Relaxed structures: P63mc AlN(11-20) on Pcca BiGaO3(100)

2 cells of AlN(11-20) on 1 of BiGaO3(100), with [1-100] along [010]; the film is strained by −0.7% and −4.3% in the plane and +2.0% along its normal. The learned potential PET-MAD placed the film on the substrate, for up to three pairs of terminations. DFT then relaxed up to 6 Å on each side of the interface, with the rest of the substrate held and the rest of the film rigid, and the same atoms of each slab alone.

The interface (48 Al, 14 Bi, 14 Ga, 48 N and 42 O atoms), relaxed in r2SCAN+rVV10:
166
Lattice="5.1431 0 0 0 9.8779 0 0 0 50.4" pbc="T T F"
O 3.679 4.163 6.888
O 3.116 6.975 6.995
O 1.654 9.649 7.01
Bi 4.786 5.827 7.34
Bi 0.261 1.045 7.773
Ga 2.668 8.46 7.911
Ga 2.75 3.908 8.414
O 4.213 9.347 8.523
O 0.973 4.083 8.591
O 3.402 2.423 9.286
O 3.691 5.306 9.493
O 1.954 7.8 9.517
O 1.083 0.722 9.768
Bi 0.038 8.764 10.505
Ga 2.596 1.407 10.601
Bi 0.042 3.749 10.566
Ga 2.566 6.405 10.572
O 1.085 5.54 11.257
O 3.913 0.478 11.449
O 1.838 2.521 11.898
O 3.322 7.296 12.018
O 3.956 4.435 12.423
O 1.187 9.374 12.423
Bi 0 1.125 13.264
Ga 2.572 3.549 13.264
Bi 0 6.064 13.264
Ga 2.572 8.488 13.264
O 1.187 4.435 14.105
O 3.956 9.374 14.105
O 3.289 2.47 14.617
O 1.854 7.408 14.617
O 1.187 0.504 15.13
O 3.956 5.443 15.13
Ga 2.572 1.39 15.971
Bi 0 3.814 15.971
Ga 2.572 6.329 15.971
Bi 0 8.753 15.971
O 3.956 0.504 16.812
O 1.187 5.443 16.812
O 1.854 2.47 17.324
O 3.289 7.408 17.324
O 3.956 4.435 17.836
O 1.187 9.374 17.836
Bi 0 1.125 18.677
Ga 2.572 3.549 18.677
Bi 0 6.064 18.677
Ga 2.572 8.488 18.677
O 1.187 4.435 19.518
O 3.956 9.374 19.518
O 3.297 2.435 19.942
O 1.831 7.417 20.004
O 1.166 0.511 20.623
O 4.065 5.644 20.711
Ga 2.569 1.491 21.348
Bi 0.015 3.815 21.427
Ga 2.546 6.438 21.418
Bi 4.926 8.863 21.388
O 3.932 0.617 22.158
O 1.368 5.292 22.213
O 1.921 2.586 22.698
O 2.946 7.782 22.73
O 4.13 4.218 23.337
Bi 0.165 6.039 24.006
Bi 0.516 1.195 24.081
Ga 2.571 3.701 24.249
Ga 2.493 8.483 24.389
O 0.635 8.351 24.59
O 2.525 0.496 24.668
O 2.215 5.549 24.76
O 0.827 3.118 24.899
N 3.227 3.045 26.073
N 3.225 7.959 26.086
N 4.944 0.61 26.202
Al 3.204 1.193 26.17
Al 4.957 3.653 26.222
N 4.85 5.499 26.195
Al 3.104 6.088 26.195
Al 4.966 8.639 26.154
N 2.39 0.586 27.73
Al 0.636 1.193 27.747
Al 2.379 3.636 27.685
Al 0.585 6.113 27.72
N 0.619 7.995 27.705
Al 2.378 8.587 27.691
N 0.626 3.06 27.781
N 2.336 5.518 27.763
N 4.966 0.583 29.319
Al 3.208 1.177 29.31
N 3.185 3.059 29.294
Al 4.942 3.657 29.329
N 4.939 5.539 29.32
Al 3.179 6.114 29.317
N 3.179 8 29.285
Al 4.946 8.584 29.3
N 2.393 0.59 30.891
Al 0.631 1.176 30.895
N 0.609 3.058 30.902
Al 2.369 3.645 30.884
N 2.381 5.529 30.899
Al 0.622 6.119 30.893
N 0.608 8 30.888
Al 2.371 8.586 30.882
N 4.959 0.591 32.474
Al 3.199 1.179 32.474
N 3.179 3.06 32.475
Al 4.939 3.648 32.475
N 4.959 5.53 32.474
Al 3.199 6.117 32.474
N 3.179 7.999 32.475
Al 4.939 8.587 32.475
N 2.387 0.591 34.056
Al 0.628 1.179 34.056
N 0.607 3.06 34.056
Al 2.367 3.648 34.056
N 2.387 5.53 34.056
Al 0.628 6.117 34.056
N 0.607 7.999 34.056
Al 2.367 8.587 34.056
N 4.959 0.591 35.637
Al 3.199 1.179 35.637
N 3.179 3.06 35.637
Al 4.939 3.648 35.637
N 4.959 5.53 35.637
Al 3.199 6.117 35.637
N 3.179 7.999 35.637
Al 4.939 8.587 35.637
N 2.387 0.591 37.218
Al 0.628 1.179 37.218
N 0.607 3.06 37.219
Al 2.367 3.648 37.219
N 2.387 5.53 37.218
Al 0.628 6.117 37.218
N 0.607 7.999 37.219
Al 2.367 8.587 37.219
N 4.958 0.589 38.795
Al 3.202 1.179 38.794
N 3.178 3.058 38.795
Al 4.935 3.648 38.794
N 4.958 5.527 38.795
Al 3.202 6.118 38.794
N 3.178 7.997 38.795
Al 4.935 8.587 38.794
N 2.395 0.593 40.38
Al 0.634 1.18 40.359
N 0.598 3.062 40.38
Al 2.359 3.65 40.359
N 2.395 5.532 40.38
Al 0.634 6.119 40.359
N 0.598 8.002 40.38
Al 2.359 8.588 40.359
N 4.96 0.579 41.95
Al 3.211 1.169 41.991
N 3.175 3.049 41.952
Al 4.924 3.638 41.991
N 4.96 5.518 41.95
Al 3.211 6.108 41.991
N 3.175 7.987 41.952
Al 4.924 8.577 41.991
Al 0.767 1.269 43.366
Al 2.223 3.74 43.366
Al 0.767 6.208 43.366
Al 2.223 8.679 43.366
N 2.401 0.563 43.539
N 0.591 3.032 43.539
N 2.401 5.502 43.539
N 0.591 7.971 43.539

The strained slab of P63mc AlN(11-20) alone (48 Al and 48 N atoms), relaxed in r2SCAN+rVV10:
96
Lattice="5.1431 0 0 0 9.8779 0 0 0 30.72" pbc="T T F"
N 4.978 0.565 6.646
N 3.163 3.034 6.646
N 4.978 5.504 6.647
N 3.163 7.973 6.647
Al 3.339 1.268 6.817
Al 4.801 3.738 6.817
Al 3.339 6.207 6.817
Al 4.801 8.677 6.817
N 2.394 0.578 8.243
Al 0.642 1.166 8.201
N 0.604 3.047 8.243
Al 2.355 3.636 8.201
N 2.394 5.516 8.243
Al 0.642 6.105 8.201
N 0.604 7.986 8.243
Al 2.355 8.575 8.201
N 4.971 0.591 9.817
Al 3.207 1.177 9.833
N 3.169 3.06 9.818
Al 4.933 3.647 9.833
N 4.971 5.53 9.818
Al 3.207 6.116 9.833
N 3.169 7.999 9.818
Al 4.933 8.586 9.833
N 2.391 0.588 11.407
Al 0.63 1.176 11.403
N 0.606 3.057 11.407
Al 2.367 3.645 11.403
N 2.391 5.527 11.407
Al 0.63 6.115 11.403
N 0.606 7.996 11.407
Al 2.367 8.584 11.403
N 4.96 0.59 12.987
Al 3.2 1.177 12.987
N 3.18 3.058 12.987
Al 4.94 3.647 12.987
N 4.96 5.529 12.987
Al 3.2 6.116 12.987
N 3.18 7.997 12.987
Al 4.94 8.586 12.987
N 2.388 0.59 14.568
Al 0.629 1.177 14.569
N 0.608 3.058 14.569
Al 2.368 3.647 14.569
N 2.388 5.529 14.568
Al 0.629 6.116 14.569
N 0.608 7.997 14.569
Al 2.368 8.586 14.569
N 4.96 0.59 16.15
Al 3.2 1.177 16.15
Al 4.94 3.647 16.15
N 4.96 5.529 16.15
Al 3.2 6.116 16.15
Al 4.94 8.586 16.15
N 3.18 3.058 16.15
N 3.18 7.997 16.15
N 2.388 0.59 17.731
Al 0.629 1.177 17.731
N 0.608 3.058 17.731
Al 2.368 3.647 17.731
N 2.388 5.529 17.731
Al 0.629 6.116 17.731
N 0.608 7.997 17.731
Al 2.368 8.586 17.731
N 4.96 0.587 19.307
Al 3.203 1.177 19.307
N 3.179 3.057 19.308
Al 4.936 3.647 19.307
N 4.96 5.526 19.307
Al 3.203 6.116 19.307
N 3.179 7.996 19.308
Al 4.936 8.586 19.307
N 2.396 0.591 20.892
Al 0.635 1.179 20.872
N 0.599 3.061 20.892
Al 2.36 3.648 20.872
N 2.396 5.53 20.892
Al 0.635 6.118 20.872
N 0.599 8 20.892
Al 2.36 8.587 20.872
N 4.961 0.577 22.463
Al 3.212 1.167 22.504
N 3.176 3.047 22.465
Al 4.925 3.636 22.503
N 4.961 5.516 22.463
Al 3.212 6.106 22.504
N 3.176 7.986 22.465
Al 4.925 8.575 22.503
Al 0.768 1.267 23.879
Al 2.224 3.738 23.879
Al 0.768 6.206 23.879
Al 2.224 8.677 23.879
N 2.402 0.561 24.052
N 0.592 3.03 24.052
N 2.402 5.5 24.052
N 0.592 7.969 24.052
